Relaxed structures from a DFT study of Si2H6 adsorbed on bare NiSi(010), in the setting Pnma, whose b is the shortest axis

They can include metastable forms and reference structures, such as a clean host or a free molecule. Learned potentials proposed many of the starting structures, and made any amorphous part.

A slab (H6Ni40Si42), relaxed in r2SCAN+rVV10 with the first 32 atoms held:
88
Lattice="10.1792 0 0 0 11.0949 0 0 0 28" pbc="T T F"
Si 4.181 0.468 5
Si 9.271 0.468 5
Si 1.636 2.305 5
Si 6.726 2.305 5
Ni 5.048 3.819 5
Ni 10.138 3.819 5
Ni 2.503 4.502 5
Ni 7.593 4.502 5
Si 4.181 6.016 5
Si 9.271 6.016 5
Si 1.636 7.853 5
Si 6.726 7.853 5
Ni 5.048 9.367 5
Ni 10.138 9.367 5
Ni 2.503 10.049 5
Ni 7.593 10.049 5
Ni 2.586 1.046 6.674
Ni 7.676 1.046 6.674
Ni 0.041 1.728 6.674
Ni 5.131 1.728 6.674
Si 3.453 3.242 6.674
Si 8.543 3.242 6.674
Si 0.908 5.079 6.674
Si 5.998 5.079 6.674
Ni 2.586 6.593 6.674
Ni 7.676 6.593 6.674
Ni 0.041 7.276 6.674
Ni 5.131 7.276 6.674
Si 3.453 8.79 6.674
Si 8.543 8.79 6.674
Si 0.908 10.627 6.674
Si 5.998 10.627 6.674
Si 4.205 5.894 8.23
Si 9.298 5.904 8.23
Si 1.61 7.992 8.219
Si 6.719 7.993 8.219
Ni 7.573 4.433 8.324
Si 4.176 0.529 8.412
Si 9.241 0.542 8.411
Si 1.609 2.231 8.393
Si 6.706 2.243 8.379
Ni 5.027 3.749 8.367
Ni 10.118 3.755 8.361
Ni 2.486 4.417 8.351
Ni 5.022 9.438 8.364
Ni 10.086 9.438 8.35
Ni 2.48 10.119 8.409
Ni 7.564 10.118 8.373
Ni 2.592 6.598 9.644
Ni 7.69 6.605 9.643
Ni 0.041 7.285 9.782
Ni 5.152 7.269 9.764
Si 0.892 5.134 9.93
Si 6.004 5.123 9.934
Si 3.472 8.704 9.959
Si 8.505 8.738 10.005
Si 8.539 3.337 10.14
Ni 2.493 1.078 10.182
Ni 7.607 1.118 10.167
Ni 5.099 1.666 10.205
Ni 10.145 1.682 10.215
Si 3.477 3.294 10.156
Si 0.855 10.533 10.166
Si 6.116 10.467 10.236
Si 4.081 0.067 11.498
Ni 2.46 4.883 11.537
Si 9.121 0.099 11.585
Si 1.595 2.684 11.633
Ni 4.981 4.12 11.603
Ni 10.072 4.082 11.591
Ni 7.561 4.927 11.573
Si 4.257 6.308 11.625
Si 9.427 6.266 11.646
Si 6.787 7.303 11.588
Si 1.746 7.458 11.569
Ni 2.403 9.721 11.555
Si 6.688 2.713 11.65
Ni 5.042 8.909 11.757
Ni 10.086 8.924 11.783
Ni 7.58 9.537 11.942
H 0.262 8.994 13.345
H 4.777 8.963 13.365
Si 6.149 9.79 13.67
Si 8.85 9.143 13.783
H 5.724 0.107 13.917
H 8.628 7.899 14.566
H 9.08 10.247 14.755
H 6.352 9.165 15.01

A slab (H6Ni40Si42), relaxed in r2SCAN+rVV10 with the first 32 atoms held:
88
Lattice="10.1792 0 0 0 11.0949 0 0 0 28" pbc="T T F"
Si 4.181 0.468 5
Si 9.271 0.468 5
Si 1.636 2.305 5
Si 6.726 2.305 5
Ni 5.048 3.819 5
Ni 10.138 3.819 5
Ni 2.503 4.502 5
Ni 7.593 4.502 5
Si 4.181 6.016 5
Si 9.271 6.016 5
Si 1.636 7.853 5
Si 6.726 7.853 5
Ni 5.048 9.367 5
Ni 10.138 9.367 5
Ni 2.503 10.049 5
Ni 7.593 10.049 5
Ni 2.586 1.046 6.674
Ni 7.676 1.046 6.674
Ni 0.041 1.728 6.674
Ni 5.131 1.728 6.674
Si 3.453 3.242 6.674
Si 8.543 3.242 6.674
Si 0.908 5.079 6.674
Si 5.998 5.079 6.674
Ni 2.586 6.593 6.674
Ni 7.676 6.593 6.674
Ni 0.041 7.276 6.674
Ni 5.131 7.276 6.674
Si 3.453 8.79 6.674
Si 8.543 8.79 6.674
Si 0.908 10.627 6.674
Si 5.998 10.627 6.674
Si 4.163 5.828 8.189
Si 9.266 5.824 8.188
Si 1.643 8.025 8.17
Si 6.718 8.039 8.175
Ni 10.102 9.445 8.3
Si 9.262 0.539 8.385
Si 4.159 0.58 8.427
Si 1.626 2.197 8.404
Si 6.718 2.208 8.411
Ni 5.029 3.719 8.395
Ni 10.112 3.716 8.403
Ni 2.446 4.38 8.41
Ni 7.57 4.379 8.423
Ni 5.013 9.485 8.372
Ni 2.491 10.136 8.356
Ni 7.56 10.159 8.353
Ni 2.561 6.614 9.597
Ni 7.678 6.644 9.593
Ni 0.026 7.284 9.559
Ni 5.118 7.267 9.597
Si 5.977 5.196 9.898
Si 3.409 8.699 9.903
Si 8.521 8.756 9.888
Si 0.806 5.192 9.984
Si 0.929 10.503 10.131
Ni 2.542 1.065 10.208
Ni 7.655 1.115 10.219
Ni 0.032 1.576 10.158
Si 3.393 3.268 10.237
Si 6.066 10.57 10.189
Ni 5.073 1.685 10.259
Si 8.935 3.427 10.418
Si 6.734 2.855 11.403
Ni 2.463 4.969 11.486
Ni 7.59 4.994 11.471
Ni 5.007 8.933 11.491
Ni 10.102 8.915 11.516
Si 9.248 0.019 11.622
Si 1.3 2.824 11.631
Ni 4.966 4.179 11.551
Si 4.27 6.412 11.566
Si 9.256 6.688 11.564
Si 1.702 7.418 11.58
Si 6.779 7.46 11.565
Ni 2.417 9.658 11.594
Ni 7.538 9.67 11.619
Si 4.109 11.09 11.594
Ni 10.133 4.649 12.072
H 1.504 2.137 13.08
H 9.881 4.955 13.605
Si 0.477 3.446 13.84
H 7.931 1.832 13.933
H 1.594 3.808 14.749
Si 9.062 2.067 14.87
H 9.643 0.775 15.309
H 8.553 2.807 16.057

A slab (H6Ni40Si42), relaxed in r2SCAN+rVV10 with the first 32 atoms held:
88
Lattice="10.1792 0 0 0 11.0949 0 0 0 28" pbc="T T F"
Si 4.181 0.468 5
Si 9.271 0.468 5
Si 1.636 2.305 5
Si 6.726 2.305 5
Ni 5.048 3.819 5
Ni 10.138 3.819 5
Ni 2.503 4.502 5
Ni 7.593 4.502 5
Si 4.181 6.016 5
Si 9.271 6.016 5
Si 1.636 7.853 5
Si 6.726 7.853 5
Ni 5.048 9.367 5
Ni 10.138 9.367 5
Ni 2.503 10.049 5
Ni 7.593 10.049 5
Ni 2.586 1.046 6.674
Ni 7.676 1.046 6.674
Ni 0.041 1.728 6.674
Ni 5.131 1.728 6.674
Si 3.453 3.242 6.674
Si 8.543 3.242 6.674
Si 0.908 5.079 6.674
Si 5.998 5.079 6.674
Ni 2.586 6.593 6.674
Ni 7.676 6.593 6.674
Ni 0.041 7.276 6.674
Ni 5.131 7.276 6.674
Si 3.453 8.79 6.674
Si 8.543 8.79 6.674
Si 0.908 10.627 6.674
Si 5.998 10.627 6.674
Si 4.181 5.839 8.206
Si 9.234 5.862 8.197
Si 1.64 8.035 8.186
Si 6.75 7.97 8.226
Ni 5.034 9.457 8.347
Si 4.186 0.579 8.438
Si 9.238 0.557 8.391
Si 1.632 2.221 8.404
Si 6.712 2.195 8.427
Ni 5.037 3.721 8.359
Ni 10.112 3.742 8.365
Ni 2.465 4.396 8.409
Ni 7.544 4.413 8.354
Ni 10.106 9.479 8.378
Ni 7.573 10.122 8.376
Ni 2.492 10.16 8.384
Ni 2.561 6.618 9.634
Ni 5.137 7.244 9.613
Ni 0.043 7.263 9.596
Ni 7.677 6.577 9.761
Si 3.445 8.72 9.896
Si 8.523 8.714 9.921
Si 5.992 5.106 9.983
Si 0.816 5.164 9.957
Ni 0.003 1.722 10.127
Si 8.494 3.33 10.146
Ni 2.569 1.11 10.235
Si 3.643 3.378 10.218
Si 0.891 10.607 10.19
Si 6.038 10.559 10.157
Ni 7.665 1.091 10.251
Ni 5.127 1.663 10.298
Si 1.585 2.807 11.449
Ni 2.471 4.917 11.466
Si 4.179 6.489 11.502
Ni 5.027 8.921 11.513
Ni 10.097 8.939 11.507
Si 9.416 6.505 11.594
Si 1.737 7.519 11.591
Si 6.864 7.562 11.643
Ni 2.434 9.729 11.561
Ni 7.55 9.748 11.591
Si 4.155 0.022 11.657
Si 9.262 0.124 11.742
Ni 9.977 4.165 11.731
Si 6.771 2.64 11.804
Ni 5.069 4.291 11.84
Ni 7.532 5.2 11.933
H 9.905 3.25 13.046
H 9.664 0.718 13.061
Si 8.329 3.573 13.321
H 4.734 4.178 13.405
Si 6.059 5.112 13.734
H 5.566 6.395 14.3
H 8.466 3.45 14.791
H 6.373 4.285 14.933

A slab (H6Ni40Si42), relaxed in r2SCAN+rVV10 with the first 32 atoms held:
88
Lattice="10.1792 0 0 0 11.0949 0 0 0 28" pbc="T T F"
Si 4.181 0.468 5
Si 9.271 0.468 5
Si 1.636 2.305 5
Si 6.726 2.305 5
Ni 5.048 3.819 5
Ni 10.138 3.819 5
Ni 2.503 4.502 5
Ni 7.593 4.502 5
Si 4.181 6.016 5
Si 9.271 6.016 5
Si 1.636 7.853 5
Si 6.726 7.853 5
Ni 5.048 9.367 5
Ni 10.138 9.367 5
Ni 2.503 10.049 5
Ni 7.593 10.049 5
Ni 2.586 1.046 6.674
Ni 7.676 1.046 6.674
Ni 0.041 1.728 6.674
Ni 5.131 1.728 6.674
Si 3.453 3.242 6.674
Si 8.543 3.242 6.674
Si 0.908 5.079 6.674
Si 5.998 5.079 6.674
Ni 2.586 6.593 6.674
Ni 7.676 6.593 6.674
Ni 0.041 7.276 6.674
Ni 5.131 7.276 6.674
Si 3.453 8.79 6.674
Si 8.543 8.79 6.674
Si 0.908 10.627 6.674
Si 5.998 10.627 6.674
Si 9.253 5.849 8.19
Si 4.18 5.857 8.204
Si 1.648 8.024 8.187
Si 6.729 8.003 8.208
Ni 10.11 9.469 8.342
Si 4.182 0.569 8.425
Si 9.269 0.566 8.421
Si 1.613 2.217 8.398
Si 6.702 2.218 8.408
Ni 5.02 3.733 8.394
Ni 10.113 3.724 8.352
Ni 2.466 4.397 8.394
Ni 7.561 4.395 8.408
Ni 5.026 9.462 8.357
Ni 2.493 10.143 8.366
Ni 7.574 10.141 8.366
Ni 2.579 6.608 9.639
Ni 0.037 7.278 9.575
Ni 7.666 6.602 9.687
Ni 5.139 7.255 9.655
Si 0.837 5.167 9.905
Si 3.438 8.714 9.907
Si 8.522 8.737 9.907
Si 5.966 5.146 9.953
Ni 2.545 1.073 10.152
Ni 7.66 1.086 10.167
Si 3.413 3.289 10.226
Si 8.601 3.283 10.219
Si 0.938 10.543 10.164
Si 6.03 10.575 10.169
Ni 0.027 1.675 10.255
Ni 5.086 1.698 10.252
Si 9.27 6.557 11.501
Ni 10.11 8.898 11.533
Ni 5.007 8.954 11.53
Si 9.248 0.044 11.65
Si 4.138 0.066 11.634
Ni 4.954 4.16 11.607
Ni 7.631 4.872 11.58
Ni 2.393 5.022 11.602
Si 4.267 6.403 11.599
Si 1.788 7.509 11.582
Si 6.82 7.53 11.619
Ni 2.454 9.716 11.591
Ni 7.538 9.728 11.597
Si 6.654 2.639 11.731
Si 1.562 2.659 11.753
Ni 10.122 4.325 11.799
H 6.935 1.993 13.046
H 1.987 2.098 13.067
Si 8.744 4.418 13.593
Si 1.179 4.932 13.598
H 8.432 3.167 14.333
H 0.991 6.234 14.297
H 8.515 5.549 14.535
H 1.787 3.998 14.585

A slab (H6Ni40Si42), relaxed in r2SCAN+rVV10 with the first 32 atoms held:
88
Lattice="10.1792 0 0 0 11.0949 0 0 0 28" pbc="T T F"
Si 4.181 0.468 5
Si 9.271 0.468 5
Si 1.636 2.305 5
Si 6.726 2.305 5
Ni 5.048 3.819 5
Ni 10.138 3.819 5
Ni 2.503 4.502 5
Ni 7.593 4.502 5
Si 4.181 6.016 5
Si 9.271 6.016 5
Si 1.636 7.853 5
Si 6.726 7.853 5
Ni 5.048 9.367 5
Ni 10.138 9.367 5
Ni 2.503 10.049 5
Ni 7.593 10.049 5
Ni 2.586 1.046 6.674
Ni 7.676 1.046 6.674
Ni 0.041 1.728 6.674
Ni 5.131 1.728 6.674
Si 3.453 3.242 6.674
Si 8.543 3.242 6.674
Si 0.908 5.079 6.674
Si 5.998 5.079 6.674
Ni 2.586 6.593 6.674
Ni 7.676 6.593 6.674
Ni 0.041 7.276 6.674
Ni 5.131 7.276 6.674
Si 3.453 8.79 6.674
Si 8.543 8.79 6.674
Si 0.908 10.627 6.674
Si 5.998 10.627 6.674
Si 4.145 0.306 8.198
Si 9.278 0.293 8.197
Si 1.656 2.44 8.224
Si 6.732 2.487 8.177
Ni 5.015 3.93 8.353
Ni 10.116 3.919 8.369
Ni 2.486 4.578 8.364
Ni 7.575 4.611 8.376
Si 4.168 6.115 8.412
Si 9.263 6.112 8.409
Si 1.62 7.771 8.391
Si 6.714 7.76 8.431
Ni 5.018 9.282 8.397
Ni 10.118 9.272 8.364
Ni 7.565 9.95 8.374
Ni 2.453 9.954 8.371
Ni 7.673 1.075 9.618
Ni 0.043 1.704 9.611
Ni 5.13 1.728 9.576
Ni 2.583 1.038 9.74
Si 3.428 3.177 9.921
Si 8.527 3.173 9.895
Si 5.974 10.724 9.908
Si 0.881 10.679 9.972
Ni 2.543 6.597 10.136
Si 0.872 5.032 10.196
Si 6.043 5.044 10.167
Ni 0.017 7.238 10.193
Ni 5.074 7.255 10.233
Si 3.382 8.866 10.223
Si 8.67 8.909 10.22
Ni 7.66 6.669 10.259
Si 4.328 0.888 11.528
Ni 5.036 3.395 11.49
Ni 10.068 3.381 11.515
Ni 7.576 10.485 11.499
Si 9.307 0.947 11.556
Si 6.832 1.936 11.588
Si 1.719 2.003 11.613
Ni 2.423 4.195 11.581
Ni 7.536 4.159 11.579
Si 4.131 5.594 11.611
Si 6.677 8.308 11.577
Ni 4.954 9.719 11.561
Si 1.582 8.116 11.701
Si 9.225 5.667 11.763
Ni 10.145 9.83 11.822
Ni 2.426 10.675 11.814
H 9.579 6.212 13.111
H 2.775 10.631 13.335
H 9.836 9.522 13.354
Si 1.226 10.037 13.744
Si 2.089 7.897 13.991
H 3.54 7.814 14.304
H 1.326 6.851 14.719
H 0.889 11.017 14.808

A slab (H6Ni40Si42), relaxed in rev-vdW-DF2 with the first 32 atoms held:
88
Lattice="10.2708 0 0 0 11.1947 0 0 0 28.252" pbc="T T F"
Si 4.219 0.472 5.045
Si 9.354 0.472 5.045
Si 1.651 2.326 5.045
Si 6.787 2.326 5.045
Ni 5.093 3.853 5.045
Ni 10.229 3.853 5.045
Ni 2.526 4.543 5.045
Ni 7.661 4.543 5.045
Si 4.219 6.07 5.045
Si 9.354 6.07 5.045
Si 1.651 7.924 5.045
Si 6.787 7.924 5.045
Ni 5.093 9.451 5.045
Ni 10.229 9.451 5.045
Ni 2.526 10.139 5.045
Ni 7.661 10.139 5.045
Ni 2.609 1.055 6.734
Ni 7.745 1.055 6.734
Ni 0.041 1.744 6.734
Ni 5.177 1.744 6.734
Si 3.484 3.271 6.734
Si 8.62 3.271 6.734
Si 0.916 5.125 6.734
Si 6.052 5.125 6.734
Ni 2.609 6.652 6.734
Ni 7.745 6.652 6.734
Ni 0.041 7.341 6.734
Ni 5.177 7.341 6.734
Si 3.484 8.869 6.734
Si 8.62 8.869 6.734
Si 0.916 10.723 6.734
Si 6.052 10.723 6.734
Si 4.203 0.472 8.419
Si 9.315 0.471 8.416
Si 1.636 2.318 8.409
Si 6.776 2.308 8.419
Ni 5.081 3.849 8.402
Ni 10.216 3.842 8.416
Ni 2.516 4.532 8.415
Ni 7.639 4.516 8.401
Si 9.334 6.022 8.357
Si 4.21 6.063 8.399
Si 1.649 7.967 8.394
Si 6.742 7.957 8.38
Ni 5.069 9.47 8.426
Ni 10.203 9.468 8.439
Ni 2.517 10.152 8.405
Ni 7.627 10.15 8.409
Ni 2.619 6.683 10.041
Ni 7.725 6.661 9.972
Ni 10.26 7.333 9.982
Ni 2.582 1.065 10.127
Ni 0.029 1.72 10.086
Ni 5.18 1.724 10.085
Si 3.504 3.274 10.111
Si 8.628 3.284 10.12
Si 6.058 5.119 10.081
Si 0.925 5.159 10.075
Ni 5.168 7.347 10.104
Si 8.556 8.868 10.111
Si 0.991 10.678 10.141
Ni 7.729 1.064 10.159
Si 3.522 8.905 10.154
Si 6.086 10.668 10.191
Ni 10.188 3.924 11.638
Ni 2.486 4.585 11.631
Ni 7.63 4.619 11.648
Ni 10.185 9.397 11.6
Si 9.382 0.349 11.688
Si 4.193 0.454 11.689
Si 1.636 2.462 11.726
Ni 5.059 3.867 11.657
Si 4.249 5.992 11.728
Si 9.378 6.078 11.726
Si 1.565 7.861 11.667
Si 6.815 2.466 11.752
Si 6.811 7.825 11.752
Ni 2.534 10.034 11.858
Ni 7.643 10.029 11.869
Ni 5.109 9.492 11.979
H 7.897 10.339 13.444
H 2.248 10.163 13.477
Si 3.653 9.347 13.785
Si 6.315 10.122 13.829
H 3.275 7.978 14.262
H 6.016 0.277 14.405
H 6.522 9.159 14.955
H 3.941 10.153 15.019

A slab (H6Ni40Si42), relaxed in vdW-DF2 with the first 32 atoms held:
88
Lattice="10.5823 0 0 0 11.5342 0 0 0 29.1088" pbc="T T F"
Si 4.347 0.486 5.198
Si 9.638 0.486 5.198
Si 1.701 2.396 5.198
Si 6.992 2.396 5.198
Ni 5.248 3.97 5.198
Ni 10.54 3.97 5.198
Ni 2.602 4.68 5.198
Ni 7.894 4.68 5.198
Si 4.347 6.254 5.198
Si 9.638 6.254 5.198
Si 1.701 8.164 5.198
Si 6.992 8.164 5.198
Ni 5.248 9.738 5.198
Ni 10.54 9.738 5.198
Ni 2.602 10.447 5.198
Ni 7.894 10.447 5.198
Ni 2.688 1.087 6.938
Ni 7.98 1.087 6.938
Ni 0.043 1.796 6.938
Ni 5.334 1.796 6.938
Si 3.59 3.37 6.938
Si 8.881 3.37 6.938
Si 0.944 5.28 6.938
Si 6.236 5.28 6.938
Ni 2.688 6.854 6.938
Ni 7.98 6.854 6.938
Ni 0.043 7.564 6.938
Ni 5.334 7.564 6.938
Si 3.59 9.138 6.938
Si 8.881 9.138 6.938
Si 0.944 11.048 6.938
Si 6.236 11.048 6.938
Si 4.308 0.452 8.629
Si 9.575 0.454 8.637
Si 1.671 2.414 8.634
Si 6.978 2.403 8.648
Ni 5.255 4 8.647
Si 4.316 6.233 8.632
Si 9.599 6.217 8.618
Si 1.675 8.212 8.64
Si 6.928 8.203 8.632
Ni 10.544 4 8.663
Ni 2.605 4.648 8.658
Ni 7.895 4.634 8.657
Ni 5.241 9.781 8.696
Ni 10.532 9.774 8.695
Ni 2.605 10.425 8.651
Ni 7.873 10.416 8.663
Ni 0.023 1.738 10.327
Ni 5.317 1.754 10.291
Ni 2.68 6.919 10.343
Ni 7.921 6.901 10.307
Ni 10.546 7.528 10.326
Ni 2.652 1.128 10.396
Ni 7.947 1.109 10.441
Si 3.619 3.332 10.377
Si 8.905 3.319 10.393
Si 0.971 5.35 10.378
Si 6.247 5.305 10.379
Ni 5.292 7.526 10.4
Si 8.824 9.116 10.426
Si 1.053 11.041 10.431
Si 3.672 9.164 10.465
Si 6.271 11.028 10.518
Ni 5.228 3.972 11.917
Ni 10.523 4.017 11.895
Ni 2.581 4.665 11.898
Ni 7.874 4.677 11.901
Ni 10.511 9.728 11.868
Si 9.673 0.355 11.988
Si 4.324 0.525 11.995
Si 9.617 6.158 12.044
Si 1.617 8.198 11.963
Si 6.929 8.179 12.048
Si 1.679 2.532 12.061
Si 6.997 2.532 12.078
Si 4.343 6.113 12.064
Ni 2.672 10.348 12.155
Ni 7.888 10.346 12.185
Ni 5.292 9.945 12.468
H 2.372 10.483 13.86
H 8.128 10.602 13.861
Si 3.756 9.783 14.258
Si 6.611 10.482 14.31
H 3.411 8.424 14.752
H 6.366 0.279 14.919
H 6.753 9.48 15.396
H 4.026 10.623 15.456

A slab (H6Ni40Si42), relaxed in RPBE with the first 32 atoms held:
88
Lattice="10.3644 0 0 0 11.2968 0 0 0 28.5096" pbc="T T F"
Si 4.257 0.476 5.091
Si 9.44 0.476 5.091
Si 1.666 2.347 5.091
Si 6.848 2.347 5.091
Ni 5.14 3.889 5.091
Ni 10.322 3.889 5.091
Ni 2.549 4.584 5.091
Ni 7.731 4.584 5.091
Si 4.257 6.125 5.091
Si 9.44 6.125 5.091
Si 1.666 7.996 5.091
Si 6.848 7.996 5.091
Ni 5.14 9.537 5.091
Ni 10.322 9.537 5.091
Ni 2.549 10.232 5.091
Ni 7.731 10.232 5.091
Ni 2.633 1.065 6.795
Ni 7.816 1.065 6.795
Ni 0.042 1.759 6.795
Ni 5.224 1.759 6.795
Si 3.516 3.301 6.795
Si 8.699 3.301 6.795
Si 0.924 5.171 6.795
Si 6.107 5.171 6.795
Ni 2.633 6.713 6.795
Ni 7.816 6.713 6.795
Ni 0.042 7.408 6.795
Ni 5.224 7.408 6.795
Si 3.516 8.95 6.795
Si 8.699 8.95 6.795
Si 0.924 10.82 6.795
Si 6.107 10.82 6.795
Si 9.435 5.932 8.315
Si 1.659 8.18 8.348
Si 4.295 6.006 8.377
Si 6.804 8.156 8.351
Si 4.248 0.58 8.544
Si 1.653 2.289 8.509
Ni 5.124 3.811 8.508
Ni 10.291 3.78 8.525
Ni 2.538 4.509 8.482
Ni 7.691 4.457 8.505
Ni 2.536 10.331 8.536
Ni 7.698 10.313 8.522
Si 9.414 0.567 8.55
Si 6.817 2.232 8.568
Ni 5.092 9.642 8.561
Ni 10.283 9.657 8.585
Ni 7.805 6.701 9.749
Ni 2.63 6.727 9.772
Ni 0.016 7.36 9.785
Ni 5.233 7.414 9.967
Si 0.914 5.226 10.067
Si 6.082 5.217 10.106
Si 8.609 8.836 10.128
Si 3.474 8.849 10.167
Ni 2.576 1.201 10.33
Si 3.564 3.415 10.341
Ni 7.762 1.097 10.406
Ni 0.006 1.683 10.4
Ni 5.168 1.695 10.404
Si 8.722 3.359 10.358
Si 6.206 10.645 10.441
Si 1.17 10.664 10.458
Si 4.056 11.172 11.508
Si 9.394 11.217 11.614
Ni 2.51 5.049 11.746
Ni 7.698 5.013 11.746
Ni 10.32 9.082 11.662
Si 1.626 2.814 11.794
Si 6.799 2.757 11.834
Ni 5.085 4.208 11.841
Ni 10.255 4.237 11.798
Si 9.544 6.469 11.783
Si 1.65 7.398 11.752
Si 6.986 7.443 11.784
Si 4.396 6.426 11.883
Ni 7.67 9.729 12.044
Ni 5.125 8.9 12.196
Ni 2.554 9.569 12.158
H 7.879 10.104 13.62
H 2.245 9.644 13.763
Si 6.306 9.818 13.993
Si 3.709 8.926 14.076
H 5.911 11.195 14.435
H 3.36 7.626 14.731
H 6.571 8.988 15.212
H 4.021 9.852 15.223

A slab (H6Ni40Si42), relaxed in rev-vdW-DF2 with the first 32 atoms held:
88
Lattice="10.2708 0 0 0 11.1947 0 0 0 28.252" pbc="T T F"
Si 4.219 0.472 5.045
Si 9.354 0.472 5.045
Si 1.651 2.326 5.045
Si 6.787 2.326 5.045
Ni 5.093 3.853 5.045
Ni 10.229 3.853 5.045
Ni 2.526 4.543 5.045
Ni 7.661 4.543 5.045
Si 4.219 6.07 5.045
Si 9.354 6.07 5.045
Si 1.651 7.924 5.045
Si 6.787 7.924 5.045
Ni 5.093 9.451 5.045
Ni 10.229 9.451 5.045
Ni 2.526 10.139 5.045
Ni 7.661 10.139 5.045
Ni 2.609 1.055 6.734
Ni 7.745 1.055 6.734
Ni 0.041 1.744 6.734
Ni 5.177 1.744 6.734
Si 3.484 3.271 6.734
Si 8.62 3.271 6.734
Si 0.916 5.125 6.734
Si 6.052 5.125 6.734
Ni 2.609 6.652 6.734
Ni 7.745 6.652 6.734
Ni 0.041 7.341 6.734
Ni 5.177 7.341 6.734
Si 3.484 8.869 6.734
Si 8.62 8.869 6.734
Si 0.916 10.723 6.734
Si 6.052 10.723 6.734
Si 4.211 5.931 8.292
Si 9.321 5.924 8.279
Si 6.777 8.05 8.299
Si 1.652 8.078 8.271
Ni 10.203 3.771 8.416
Ni 5.072 9.54 8.426
Ni 10.201 9.549 8.409
Ni 2.513 10.223 8.434
Ni 7.638 10.221 8.433
Si 4.206 0.568 8.491
Si 9.339 0.564 8.488
Si 1.613 2.243 8.461
Si 6.747 2.241 8.476
Ni 5.063 3.777 8.46
Ni 2.489 4.442 8.464
Ni 7.63 4.439 8.483
Ni 0.034 7.343 9.693
Ni 2.603 6.674 9.753
Ni 7.73 6.665 9.824
Ni 5.185 7.315 9.789
Si 0.856 5.211 9.989
Si 6.03 5.178 10.044
Si 3.48 8.8 9.994
Si 8.61 8.831 9.99
Ni 2.565 1.079 10.215
Ni 7.73 1.095 10.239
Si 0.943 10.634 10.239
Si 6.077 10.683 10.238
Ni 0.034 1.692 10.326
Ni 5.128 1.717 10.32
Si 3.447 3.318 10.299
Si 8.684 3.295 10.28
Si 9.343 6.578 11.627
Ni 10.196 9.011 11.643
Ni 5.052 9.097 11.633
Si 4.162 0.11 11.742
Ni 5.004 4.158 11.699
Ni 7.708 4.831 11.672
Ni 2.418 5.037 11.706
Si 4.314 6.401 11.731
Si 1.796 7.609 11.698
Si 6.886 7.68 11.74
Ni 2.479 9.827 11.68
Ni 7.614 9.87 11.676
Si 9.337 0.089 11.764
Si 1.583 2.649 11.83
Si 6.704 2.618 11.827
Ni 10.225 4.321 11.877
H 6.959 1.948 13.148
H 2.008 2.09 13.158
Si 8.84 4.319 13.682
Si 1.171 4.928 13.704
H 8.572 3.026 14.386
H 0.96 6.238 14.403
H 1.793 3.99 14.692
H 8.554 5.425 14.652

A slab (H6Ni40Si42), relaxed in vdW-DF2 with the first 32 atoms held:
88
Lattice="10.5823 0 0 0 11.5342 0 0 0 29.1088" pbc="T T F"
Si 4.347 0.486 5.198
Si 9.638 0.486 5.198
Si 1.701 2.396 5.198
Si 6.992 2.396 5.198
Ni 5.248 3.97 5.198
Ni 10.54 3.97 5.198
Ni 2.602 4.68 5.198
Ni 7.894 4.68 5.198
Si 4.347 6.254 5.198
Si 9.638 6.254 5.198
Si 1.701 8.164 5.198
Si 6.992 8.164 5.198
Ni 5.248 9.738 5.198
Ni 10.54 9.738 5.198
Ni 2.602 10.447 5.198
Ni 7.894 10.447 5.198
Ni 2.688 1.087 6.938
Ni 7.98 1.087 6.938
Ni 0.043 1.796 6.938
Ni 5.334 1.796 6.938
Si 3.59 3.37 6.938
Si 8.881 3.37 6.938
Si 0.944 5.28 6.938
Si 6.236 5.28 6.938
Ni 2.688 6.854 6.938
Ni 7.98 6.854 6.938
Ni 0.043 7.564 6.938
Ni 5.334 7.564 6.938
Si 3.59 9.138 6.938
Si 8.881 9.138 6.938
Si 0.944 11.048 6.938
Si 6.236 11.048 6.938
Si 1.661 2.403 8.63
Ni 10.541 3.975 8.64
Si 4.318 6.21 8.636
Si 9.614 6.193 8.606
Si 1.679 8.223 8.606
Si 6.928 8.213 8.603
Si 4.333 0.501 8.674
Si 9.609 0.499 8.679
Si 6.947 2.399 8.652
Ni 5.246 3.984 8.675
Ni 2.594 4.621 8.727
Ni 7.898 4.613 8.718
Ni 5.252 9.795 8.674
Ni 10.545 9.797 8.655
Ni 2.622 10.436 8.664
Ni 7.891 10.445 8.656
Ni 7.922 6.864 10.234
Ni 2.659 1.131 10.349
Si 0.898 5.376 10.348
Ni 2.657 6.9 10.302
Ni 0.015 7.552 10.254
Si 8.877 9.077 10.318
Ni 7.97 1.183 10.425
Si 6.248 5.301 10.392
Ni 5.317 7.489 10.37
Si 3.636 9.071 10.363
Si 0.972 11.079 10.413
Si 6.278 11.118 10.427
Ni 0.043 1.762 10.481
Ni 5.303 1.761 10.473
Si 3.564 3.317 10.489
Si 8.98 3.359 10.467
Ni 5.185 4.052 11.931
Ni 5.28 9.695 11.897
Ni 10.503 9.676 11.883
Ni 2.602 10.381 11.883
Ni 7.893 10.365 11.886
Si 4.338 0.292 12.043
Si 9.623 0.298 12.045
Ni 7.954 4.66 12.011
Ni 2.489 4.775 11.995
Si 1.724 8.261 12.002
Si 1.619 2.541 12.068
Si 6.88 2.51 12.145
Si 4.303 6.185 12.073
Si 9.417 6.546 12.061
Si 7.08 8.202 12.086
Ni 10.546 4.297 12.179
H 7.014 1.783 13.442
H 1.913 1.888 13.376
Si 9.198 4.088 14.041
Si 1.206 4.774 14.067
H 8.974 2.743 14.635
H 1.109 6.115 14.705
H 8.775 5.101 15.044
H 1.787 3.83 15.056
